Relaxed structures from a DFT study of Ru on Ni's site in NiAl (Pm-3m)

They can include metastable forms and reference structures, such as a clean host or a free molecule. Learned potentials proposed many of the starting structures, and made any amorphous part.

A periodic cell (Al64Ni63Ru), relaxed in PBEsol:
128
Lattice="11.4477 0 0 0 11.4477 0 0 0 11.4477" pbc="T T T"
Ni 11.446 2.85 -0.001
Ni 5.726 2.87 -0.001
Ni 8.572 2.874 0
Ni 0.001 5.725 0
Ni 2.869 5.724 -0.001
Ni 5.724 5.724 0
Ni 8.58 5.725 0
Ni 0 8.598 0
Ni 2.874 8.574 0
Ni 5.725 8.578 0
Ni 8.576 8.574 -0.001
Ni 5.726 11.446 -0.001
Al 1.45 1.448 1.446
Al 4.297 1.428 1.426
Al 7.152 1.428 1.428
Al 9.998 1.448 1.447
Al 1.429 4.295 1.426
Al 4.294 4.293 1.433
Al 7.154 4.294 1.434
Al 10.021 4.295 1.427
Al 1.428 7.152 1.427
Al 4.294 7.154 1.434
Al 7.155 7.154 1.434
Al 10.02 7.152 1.428
Al 1.448 10.002 1.447
Al 4.296 10.02 1.427
Al 7.153 10.019 1.428
Al 10 10.001 1.448
Ni 0 0.002 2.851
Ni 2.876 0.001 2.875
Ni 5.725 0 2.868
Ni 8.573 0.001 2.874
Ni 0.004 2.873 2.873
Ni 2.866 2.865 2.864
Ni 5.722 2.86 2.86
Ni 8.582 2.866 2.865
Ni 0.001 5.723 2.868
Ni 2.86 5.723 2.859
Ni 5.724 5.724 2.862
Ni 8.588 5.723 2.859
Ni 0 8.574 2.875
Ni 2.865 8.583 2.864
Ni 5.725 8.587 2.859
Ni 8.583 8.582 2.865
Al 1.429 1.428 4.296
Al 4.294 1.435 4.294
Al 7.154 1.435 4.293
Al 10.02 1.429 4.295
Al 1.436 4.293 4.293
Al 4.294 4.294 4.294
Al 7.153 4.294 4.294
Al 10.014 4.293 4.293
Al 1.435 7.153 4.293
Al 4.295 7.153 4.293
Al 7.154 7.153 4.294
Al 10.014 7.153 4.293
Al 1.428 10.02 4.295
Al 4.294 10.013 4.293
Al 7.154 10.013 4.293
Al 10.02 10.02 4.295
Ni 0 0 5.723
Ni 2.87 0 5.723
Ni 5.725 0 5.723
Ni 8.579 0 5.723
Ni 0.001 2.87 5.724
Ni 2.861 2.861 5.725
Ni 5.724 2.863 5.723
Ni 8.588 2.861 5.723
Ni 0.001 5.723 5.723
Ni 2.863 5.724 5.723
Ni 5.724 5.724 5.723
Ni 8.585 5.723 5.722
Ni 0.001 8.578 5.722
Ni 2.861 8.587 5.722
Ni 5.724 8.584 5.722
Ni 8.588 8.586 5.723
Al 1.428 1.428 7.151
Al 4.295 1.434 7.153
Al 7.154 1.435 7.153
Al 10.02 1.428 7.151
Al 1.435 4.294 7.154
Al 4.295 4.295 7.153
Al 7.153 4.295 7.152
Al 10.014 4.294 7.153
Al 1.436 7.153 7.153
Al 4.295 7.153 7.152
Al 7.153 7.153 7.152
Al 10.014 7.153 7.153
Al 1.429 10.019 7.151
Al 4.294 10.012 7.153
Al 7.154 10.012 7.153
Al 10.02 10.019 7.151
Ni -0.001 0 8.596
Ni 2.875 -0.001 8.571
Ni 5.725 -0.001 8.577
Ni 8.574 -0.001 8.572
Ni 0 2.874 8.573
Ni 2.866 2.866 8.582
Ni 5.725 2.861 8.586
Ni 8.582 2.867 8.581
Ni 0.001 5.725 8.578
Ni 2.861 5.724 8.588
Ni 5.724 5.724 8.584
Ni 8.588 5.724 8.587
Ni 0.002 8.572 8.571
Ni 2.866 8.582 8.582
Ni 5.724 8.587 8.587
Ni 8.583 8.581 8.581
Al 1.449 1.448 9.998
Al 4.297 1.427 10.018
Al 7.153 1.428 10.018
Al 9.998 1.449 9.998
Al 1.428 4.296 10.019
Al 4.295 4.294 10.012
Al 7.154 4.295 10.012
Al 10.02 4.296 10.02
Al 1.429 7.153 10.02
Al 4.294 7.154 10.013
Al 7.154 7.154 10.013
Al 10.021 7.152 10.019
Al 1.447 10 9.999
Al 4.296 10.019 10.019
Al 7.153 10.018 10.018
Al 10.001 9.999 9.998
Ru -0.001 0.002 11.446
Ni 2.852 0 11.445
Ni 2.876 2.873 11.443
Ni 8.596 11.446 11.446
